Relaxed structures: P4/nmm ThOSe(001) on I-42d CuInSe2(110)

6 cells of ThOSe(001) on 2 of CuInSe2(110), with [100] along [1-10]; the film is strained by +1.5% and −4.0% in the plane and +1.5% along its normal. The learned potential PET-MAD placed the film on the substrate, for up to three pairs of terminations. DFT then relaxed up to 6 Å on each side of the interface, with the rest of the substrate held and the rest of the film rigid, and the same atoms of each slab alone.

The interface (22 Cu, 22 In, 48 O, 92 Se and 48 Th atoms), relaxed in r2SCAN+rVV10:
232
Lattice="4.7131 6.689 0 -9.4933 6.689 0 0 0 64" pbc="T T F"
Se -6.941 7.616 7.257
Se 0.162 7.616 7.257
Se -2.388 4.078 7.424
Se -4.778 10.767 7.424
In -9.012 6.515 8.128
In -1.908 6.515 8.128
Cu -6.826 9.763 8.145
Cu 0.277 9.763 8.145
Cu -6.184 6.815 9.366
Cu 0.919 6.815 9.366
Se -5.91 4.343 9.469
Se 1.193 4.343 9.469
In -1.187 3.265 9.571
In -3.577 9.954 9.571
Se -3.761 7.378 9.701
Se 3.342 7.378 9.701
Se -7.209 7.451 11.47
Se -0.106 7.451 11.47
In -4.744 3.377 11.593
In 2.359 3.377 11.593
Cu -2.399 6.683 11.577
Cu 4.705 6.683 11.577
Se -2.302 4.273 11.727
Se -4.692 10.962 11.727
Se -1.115 0.937 13.518
Se -3.506 7.626 13.518
Cu -1.195 3.345 13.641
In -5.942 6.689 13.641
In 1.161 6.689 13.641
Cu -3.585 10.034 13.641
Se 1.099 4.08 13.765
Se -1.291 10.769 13.765
Se -2.453 4.08 15.564
Se -4.843 10.769 15.564
In 0 0 15.687
Cu -4.747 3.344 15.687
Cu 2.357 3.344 15.687
In -2.39 6.689 15.687
Se -7.057 7.626 15.811
Se 0.046 7.626 15.811
Se -5.862 4.282 17.609
Se 1.241 4.282 17.609
In -1.195 3.345 17.733
Cu -5.942 6.689 17.733
Cu 1.161 6.689 17.733
In -3.585 10.034 17.733
Se -3.648 7.424 17.856
Se 3.455 7.424 17.856
Se -7.199 7.424 19.655
Se -0.096 7.424 19.655
Cu 0 0 19.779
In -4.747 3.344 19.779
In 2.357 3.344 19.779
Cu -2.39 6.689 19.779
Se -2.31 4.282 19.902
Se -4.701 10.971 19.902
Se -1.115 0.937 21.701
Se -3.506 7.626 21.701
Cu -1.195 3.345 21.824
In -5.942 6.689 21.824
In 1.161 6.689 21.824
Cu -3.585 10.034 21.824
Se 1.099 4.08 21.948
Se -1.291 10.769 21.948
Se -4.976 10.859 23.646
Cu 0.1 9.901 23.736
Se -2.35 4.002 23.812
In -2.296 6.61 23.798
Se -7.164 7.73 23.922
In -0.098 0.077 23.956
Cu 2.235 3.457 24
Se 0.135 7.535 24.076
Se -5.873 4.374 25.416
In -3.486 9.998 25.567
Cu -5.978 6.75 25.715
Se -3.701 7.45 25.791
Se 1.225 4.342 26.011
In -1.22 3.371 26.126
Cu 1.105 6.785 26.254
Se 3.452 7.433 26.253
In -6.706 9.584 27.517
In -0.22 10.086 27.57
Cu -9.11 6.495 27.689
Cu -2.593 6.939 27.822
Se -4.421 10.769 27.839
Se -6.815 7.087 27.909
Se -2.67 4.548 27.979
Se -0.345 7.607 28.007
Se -3.567 7.521 30.021
Se -1.196 10.849 30.011
Se -2.625 1.873 30.226
Se -0.266 5.176 30.227
Se -6.814 9.818 30.237
Se -4.47 13.14 30.238
Th -6.309 6.952 31.337
Th -0.748 8.011 31.305
Th -3.089 4.694 31.351
Th -3.954 10.286 31.375
Th 0.004 2.479 31.561
Th 2.377 5.852 31.557
O -4.33 3.055 32.72
O -4.72 5.824 32.662
O -1.969 6.388 32.723
O -5.112 8.609 32.708
O -2.353 9.169 32.663
O -2.741 11.937 32.699
O -1.583 3.621 32.811
O 0.767 6.964 32.794
O -7.84 8.032 32.772
O -5.495 11.369 32.784
O 1.22 4.145 32.881
O 3.565 7.497 32.896
Th -3.534 7.494 34.04
Th -1.173 10.835 34.048
Th -0.391 5.283 34.136
Th -9.034 6.366 34.133
Th 1.951 8.631 34.136
Th -6.686 9.713 34.148
Se 0.031 2.48 35.348
Se -3.134 4.71 35.348
Se 2.387 5.825 35.348
Se -6.298 6.94 35.348
Se -0.777 8.055 35.348
Se -3.942 10.284 35.348
Se -2.73 1.923 37.309
Se -5.894 4.153 37.309
Se -0.373 5.268 37.309
Se -9.059 6.383 37.309
Se -3.538 7.497 37.309
Se -6.702 9.727 37.309
Th 0.031 2.482 38.551
Th -3.134 4.712 38.551
Th 2.387 5.826 38.551
Th -6.298 6.941 38.551
Th -0.777 8.056 38.551
Th -3.942 10.286 38.551
O -1.148 0.811 39.906
O -4.312 3.041 39.906
O -1.552 3.598 39.899
O 1.209 4.156 39.906
O -7.477 5.271 39.906
O -4.717 5.828 39.899
O -1.956 6.385 39.906
O 0.804 6.943 39.899
O -7.881 8.058 39.899
O -5.12 8.615 39.906
O -2.36 9.173 39.899
O -5.525 11.402 39.899
Th -2.729 1.926 41.253
Th -5.894 4.155 41.253
Th -0.373 5.27 41.253
Th -9.058 6.385 41.253
Th -3.537 7.5 41.253
Th -6.702 9.73 41.253
Se 0.031 2.48 42.496
Se -3.134 4.71 42.496
Se 2.387 5.825 42.496
Se -6.298 6.94 42.496
Se -0.777 8.055 42.496
Se -3.942 10.284 42.496
Se -2.73 1.923 44.457
Se -5.894 4.153 44.457
Se -0.373 5.268 44.457
Se -9.059 6.383 44.457
Se -3.538 7.497 44.457
Se -6.702 9.727 44.457
Th 0.031 2.482 45.699
Th -3.134 4.712 45.699
Th 2.387 5.826 45.699
Th -6.298 6.941 45.699
Th -0.777 8.056 45.699
Th -3.942 10.286 45.699
O -1.552 3.598 47.047
O -4.717 5.828 47.047
O 0.804 6.943 47.047
O -7.881 8.058 47.047
O -2.36 9.173 47.047
O -5.525 11.402 47.047
O -1.148 0.811 47.054
O -4.312 3.041 47.054
O 1.209 4.156 47.054
O -7.477 5.271 47.054
O -1.956 6.385 47.054
O -5.12 8.615 47.054
Th -2.729 1.926 48.402
Th -5.894 4.155 48.402
Th -0.373 5.27 48.402
Th -9.058 6.385 48.402
Th -3.537 7.5 48.402
Th -6.702 9.73 48.402
Se 0.031 2.48 49.645
Se -3.134 4.71 49.645
Se 2.387 5.825 49.645
Se -6.298 6.94 49.645
Se -0.777 8.055 49.645
Se -3.942 10.284 49.645
Se -2.73 1.923 51.605
Se -5.894 4.153 51.605
Se -0.373 5.268 51.605
Se -9.059 6.383 51.605
Se -3.538 7.497 51.605
Se -6.702 9.727 51.605
Th 0.031 2.482 52.825
Th -3.134 4.711 52.825
Th 2.387 5.826 52.825
Th -6.298 6.941 52.825
Th -0.777 8.056 52.825
Th -3.942 10.286 52.825
O -1.144 0.813 54.18
O -4.309 3.042 54.18
O -1.549 3.599 54.169
O 1.212 4.157 54.18
O -7.473 5.272 54.18
O -4.714 5.829 54.169
O -1.952 6.387 54.18
O 0.807 6.943 54.169
O -7.878 8.058 54.169
O -5.116 8.617 54.18
O -2.357 9.173 54.169
O -5.521 11.403 54.169
Th -2.729 1.927 55.495
Th -5.893 4.157 55.495
Th -0.372 5.271 55.495
Th -9.058 6.386 55.495
Th -3.537 7.501 55.495
Th -6.701 9.731 55.495
Se 0.029 2.484 56.799
Se -3.135 4.714 56.799
Se 2.386 5.829 56.799
Se -6.3 6.943 56.799
Se -0.778 8.058 56.799
Se -3.943 10.288 56.799

The strained slab of P4/nmm ThOSe(001) alone (48 O, 48 Se and 48 Th atoms), relaxed in r2SCAN+rVV10:
144
Lattice="4.7131 6.689 0 -9.4933 6.689 0 0 0 40.32" pbc="T T F"
Se -0.384 5.274 6.775
Se -3.548 7.504 6.775
Se 1.973 8.618 6.775
Se -6.713 9.733 6.775
Se -1.192 10.848 6.775
Se -4.356 13.078 6.775
Th 0.02 2.487 8.098
Th -3.144 4.716 8.098
Th 2.377 5.831 8.098
Th -6.309 6.946 8.098
Th -0.788 8.061 8.098
Th -3.952 10.291 8.098
O -1.562 3.602 9.431
O -4.726 5.832 9.431
O 0.795 6.947 9.431
O -7.891 8.062 9.431
O -2.37 9.176 9.431
O -5.534 11.406 9.431
O 1.199 4.159 9.459
O -1.966 6.388 9.459
O 3.555 7.503 9.459
O -5.13 8.618 9.459
O 0.391 9.733 9.459
O -2.774 11.963 9.459
Th -2.74 1.929 10.788
Th -0.383 5.274 10.788
Th -3.548 7.504 10.788
Th -6.712 9.733 10.788
Th -1.191 10.848 10.788
Th -4.356 13.078 10.788
Se 0.021 2.487 12.031
Se -3.144 4.716 12.031
Se 2.377 5.831 12.031
Se -6.308 6.946 12.031
Se -0.787 8.061 12.031
Se -3.952 10.291 12.031
Se -2.74 1.93 13.992
Se -5.904 4.159 13.992
Se -0.383 5.274 13.992
Se -9.069 6.389 13.992
Se -3.548 7.504 13.992
Se -6.712 9.734 13.992
Th 0.021 2.488 15.234
Th -3.144 4.718 15.234
Th 2.377 5.833 15.234
Th -6.308 6.948 15.234
Th -0.787 8.062 15.234
Th -3.952 10.292 15.234
O -1.158 0.818 16.589
O -4.322 3.047 16.589
O -1.562 3.605 16.582
O 1.199 4.162 16.589
O -7.487 5.277 16.589
O -4.727 5.835 16.582
O -1.966 6.392 16.589
O 0.794 6.949 16.582
O -7.891 8.064 16.582
O -5.13 8.622 16.589
O -2.37 9.179 16.582
O -5.535 11.409 16.582
Th -2.739 1.932 17.936
Th -5.904 4.162 17.936
Th -0.383 5.277 17.936
Th -9.068 6.392 17.936
Th -3.547 7.506 17.936
Th -6.712 9.736 17.936
Se 0.021 2.487 19.179
Se -3.144 4.716 19.179
Se 2.377 5.831 19.179
Se -6.308 6.946 19.179
Se -0.787 8.061 19.179
Se -3.952 10.291 19.179
Se -2.74 1.93 21.14
Se -5.904 4.159 21.14
Se -0.383 5.274 21.14
Se -9.069 6.389 21.14
Se -3.548 7.504 21.14
Se -6.712 9.734 21.14
Th 0.021 2.488 22.382
Th -3.144 4.718 22.382
Th 2.377 5.833 22.382
Th -6.308 6.948 22.382
Th -0.787 8.062 22.382
Th -3.952 10.292 22.382
O -1.158 0.818 23.737
O -4.322 3.047 23.737
O -1.562 3.605 23.73
O 1.199 4.162 23.737
O -7.487 5.277 23.737
O -4.727 5.835 23.73
O -1.966 6.392 23.737
O 0.794 6.949 23.73
O -7.891 8.064 23.73
O -5.13 8.622 23.737
O -2.37 9.179 23.73
O -5.535 11.409 23.73
Th -2.739 1.932 25.085
Th -5.904 4.162 25.085
Th -0.383 5.277 25.085
Th -9.068 6.392 25.085
Th -3.547 7.506 25.085
Th -6.712 9.736 25.085
Se 0.021 2.487 26.328
Se -3.144 4.716 26.328
Se 2.377 5.831 26.328
Se -6.308 6.946 26.328
Se -0.787 8.061 26.328
Se -3.952 10.291 26.328
Se -2.74 1.93 28.288
Se -5.904 4.159 28.288
Se -0.383 5.274 28.288
Se -9.069 6.389 28.288
Se -3.548 7.504 28.288
Se -6.712 9.734 28.288
Th 0.021 2.488 29.508
Th -3.144 4.718 29.508
Th 2.377 5.833 29.508
Th -6.308 6.948 29.508
Th -0.787 8.062 29.508
Th -3.952 10.292 29.508
O -1.154 0.819 30.863
O -4.319 3.049 30.863
O -1.559 3.605 30.852
O 1.202 4.164 30.863
O -7.483 5.279 30.863
O -4.724 5.835 30.852
O -1.962 6.394 30.863
O 0.797 6.95 30.852
O -7.888 8.065 30.852
O -5.126 8.623 30.863
O -2.367 9.18 30.852
O -5.531 11.409 30.852
Th -2.739 1.933 32.178
Th -5.903 4.163 32.178
Th -0.382 5.278 32.178
Th -9.068 6.393 32.178
Th -3.547 7.508 32.178
Th -6.711 9.737 32.178
Se 0.019 2.491 33.482
Se -3.145 4.72 33.482
Se 2.376 5.835 33.482
Se -6.309 6.95 33.482
Se -0.789 8.065 33.482
Se -3.953 10.294 33.482
